Relaxed surfaces of TiCrGe (P-62m)

Miller indices refer to the conventional cell with roughly a = 6.7 Å, c = 3.4 Å. A slab's termination, or an adsorbate's site, needn't be the most stable one. Unless it was free, the lattice is the bulk crystal's, which may come from another functional.

A (11-21) slab (15 Cr, 15 Ge and 15 Ti atoms, net moment 30.7 μB), relaxed in r2SCAN with the first 15 atoms held:
45
Lattice="7.5275 0 0 -1.2475 7.4235 0 0 0 25.6133" pbc="T T F"
Ge 2.516 2.974 10.988
Cr 4.089 4.834 10.983
Ge 6.28 1.491 12.2
Ge 0.43 6.44 12.2
Ti 6.597 4.143 12.417
Ti 2.992 7.193 12.417
Cr 4.089 2.601 12.809
Cr 1.887 4.464 12.809
Ti 1.314 1.554 12.981
Ge 4.194 4.957 13.413
Cr 5.767 6.817 13.408
Ge 3.355 1 14.626
Ge 0.43 3.474 14.626
Ti 5.917 1.752 14.842
Ti 0.747 6.126 14.842
Ge 4.701 2.579 7.317
Ge 1.764 5.064 7.317
Ti 3.393 0.231 7.733
Ti -0.334 3.384 7.733
Cr 6.078 0.595 8.049
Cr -0.42 6.093 8.049
Ge 0.94 1.111 8.202
Ti 4.26 5.035 8.249
Cr 2.51 2.967 8.535
Ge 6.296 4.501 9.845
Ge 3.395 6.955 9.845
Ti 4.928 2.205 10.034
Ti 1.357 5.225 10.034
Cr 2.371 0.61 10.276
Cr 0.209 2.439 10.276
Ti 5.983 7.073 10.504
Cr 5.756 4.598 15.296
Cr 3.58 6.439 15.296
Ti 3.011 3.559 15.397
Ge 5.93 7.01 15.774
Cr 1.238 1.464 15.97
Ti 3.582 0.669 17.192
Ge 5.035 2.935 17.164
Ti 0.066 3.643 17.192
Ge 2.06 5.452 17.164
Ti 4.653 5.5 17.603
Cr 6.398 0.904 17.669
Cr -0.169 6.46 17.669
Cr 2.733 3.231 18.147
Ge 1.17 1.383 18.539

A (20-21) slab (30 Cr, 30 Ge and 30 Ti atoms, net moment 67.4 μB), relaxed in r2SCAN:
90
Lattice="6.636 0 0 0 18.2798 0 0 0 25.8719" pbc="T T F"
Cr 4.889 0.02 7.408
Ge 3.392 4.049 8.033
Ge 0.1 1.464 8.128
Ge 0.045 13.166 8.051
Ge 3.228 10.574 8.21
Ti 5.277 15.376 8.241
Ti 1.989 6.217 8.318
Cr 0.921 3.784 8.482
Cr 4.199 12.899 8.54
Cr 0.767 17.39 8.508
Ti 2.696 1.42 8.64
Cr 4.147 8.315 8.605
Ti 5.971 10.576 8.612
Ge 0.032 7.961 8.71
Ge 3.227 17.032 8.744
Ti 5.265 5.708 8.998
Ti 1.925 14.712 9.041
Cr 4.972 2.692 9.427
Cr 1.633 11.905 9.553
Ti 5.261 18.192 10.227
Ti 1.937 9.056 10.265
Ge 3.322 6.748 10.422
Ge 6.618 15.865 10.369
Cr 0.834 1.802 10.577
Cr 4.161 10.835 10.551
Cr 4.121 15.439 10.577
Ge 6.569 4.115 10.701
Ti 2.702 4.164 10.739
Cr 0.799 6.451 10.748
Ge 3.347 13.132 10.847
Ti 6.041 13.273 10.756
Ge 3.345 1.6 11.103
Ti 5.337 8.358 11.144
Ge 0.006 10.717 11.101
Ti 1.96 17.557 11.069
Cr 1.657 14.638 11.813
Cr 4.977 5.548 11.892
Ge 6.625 0.362 12.511
Ge 3.316 9.492 12.526
Ti 5.271 2.673 12.556
Ti 1.913 11.769 12.593
Cr 0.838 9.099 12.829
Ge 3.349 16.112 12.806
Cr 0.833 4.565 12.918
Ti 6.029 16.053 12.902
Cr 4.151 0.111 12.954
Ti 2.711 6.902 12.97
Cr 4.156 13.857 13.043
Ge 0.031 6.844 13.066
Ti 1.953 2.003 13.316
Ti 5.231 11.186 13.279
Ge 6.634 13.463 13.346
Ge 3.307 4.314 13.361
Cr 1.659 17.408 13.98
Cr 4.975 8.318 14.058
Ti 2.019 14.598 14.728
Ge 0.027 3.076 14.769
Ti 5.278 5.399 14.803
Ge 3.324 12.238 14.771
Ge 0.029 9.824 15.025
Ti 6.02 0.512 15.133
Ti 2.723 9.683 15.116
Cr 4.117 16.504 15.124
Ge 3.251 0.561 15.171
Cr 4.152 2.874 15.295
Cr 0.803 7.517 15.295
Cr 0.843 12.121 15.321
Ge 0.004 16.208 15.449
Ge 3.3 7.091 15.503
Ti 1.943 4.763 15.645
Ti 5.255 13.9 15.607
Cr 4.951 11.05 16.319
Cr 1.654 1.984 16.445
Ti 5.243 8.244 16.83
Ti 1.947 17.247 16.874
Ge 6.545 5.924 17.128
Ti 6.014 3.256 17.232
Ge 3.35 14.994 17.162
Cr 0.881 10.057 17.331
Ti 2.653 12.38 17.26
Cr 0.829 14.64 17.267
Cr 4.239 0.892 17.39
Cr 4.085 5.565 17.364
Ti 1.959 7.579 17.631
Ti 5.307 16.738 17.553
Ge 3.418 3.212 17.744
Ge 6.546 12.382 17.662
Ge 0.074 0.627 17.838
Ge 3.363 9.79 17.821
Cr 1.571 4.656 18.464

A (0001) slab (12 Cr, 12 Ge and 12 Ti atoms, net moment 20.6 μB), relaxed in r2SCAN with the first 18 atoms held:
36
Lattice="6.636 0 0 -3.318 5.7469 0 0 0 27.1373" pbc="T T F"
Ge 0 0 10.904
Ti 2.727 0 10.904
Ti -1.363 2.361 10.904
Ti 1.955 3.386 10.904
Cr 4.971 0 12.68
Cr 0.833 1.442 12.68
Ge 3.318 1.916 12.68
Ge 0 3.831 12.68
Cr -2.485 4.305 12.68
Ge 0 0 14.457
Ti 2.727 0 14.457
Ti -1.363 2.361 14.457
Ti 1.955 3.386 14.457
Cr 4.971 0 16.234
Cr 0.833 1.442 16.234
Ge 3.318 1.916 16.234
Ge 0 3.831 16.234
Cr -2.485 4.305 16.234
Ge 0 0 7.126
Ti 2.637 0 7.557
Ti -1.318 2.284 7.557
Ti 2 3.463 7.557
Cr 4.995 0 9.041
Cr 0.821 1.421 9.041
Cr -2.497 4.326 9.041
Ge 3.318 1.916 9.171
Ge 0 3.831 9.171
Ti 2.707 0 17.979
Ti -1.354 2.345 17.979
Ti 1.964 3.402 17.979
Ge 0 0 18.068
Cr 4.892 0 19.841
Cr 0.872 1.51 19.841
Ge 3.318 1.916 19.801
Ge 0 3.831 19.801
Cr -2.446 4.237 19.841

A (10-11) slab (12 Cr, 12 Ge and 12 Ti atoms, net moment 23 μB), relaxed in r2SCAN with the first 14 atoms held:
36
Lattice="6.636 0 0 3.318 6.7568 0 0 0 26.5202" pbc="T T F"
Cr 0.833 0.642 11.131
Ge 3.318 0.24 11.38
Ti 2.727 2.803 11.884
Ge 6.636 2.803 11.884
Ge 3.318 5.367 12.387
Cr 7.469 4.964 12.636
Ti 5.273 0.795 13.125
Cr 4.971 3.738 13.395
Ti 5.273 6.68 13.664
Cr 7.469 2.511 14.153
Ge 3.318 2.108 14.402
Ti 2.727 4.672 14.906
Ge 6.636 4.672 14.906
Ge 6.636 0.479 15.41
Cr 4.875 0.167 7.492
Ti 5.264 2.921 7.944
Cr 4.195 5.486 8.146
Ge 6.657 5.13 8.282
Ge 6.828 1.006 8.692
Ti 2.791 0.957 8.978
Ge 3.222 3.515 9.36
Cr 7.427 3.168 9.637
Ti 8.61 5.753 10.107
Cr 4.997 1.858 10.296
Ti 5.269 4.785 10.672
Cr 4.142 0.071 15.727
Ti 5.252 2.691 16.111
Cr 4.964 5.576 16.436
Ti 1.966 1.712 16.654
Cr 7.39 4.346 17.196
Ge 3.198 3.969 17.487
Ti 9.323 6.529 17.769
Ge 6.603 6.537 18.086
Ge 6.747 2.229 18.432
Cr 4.269 1.954 18.578
Ti 5.372 4.409 18.79
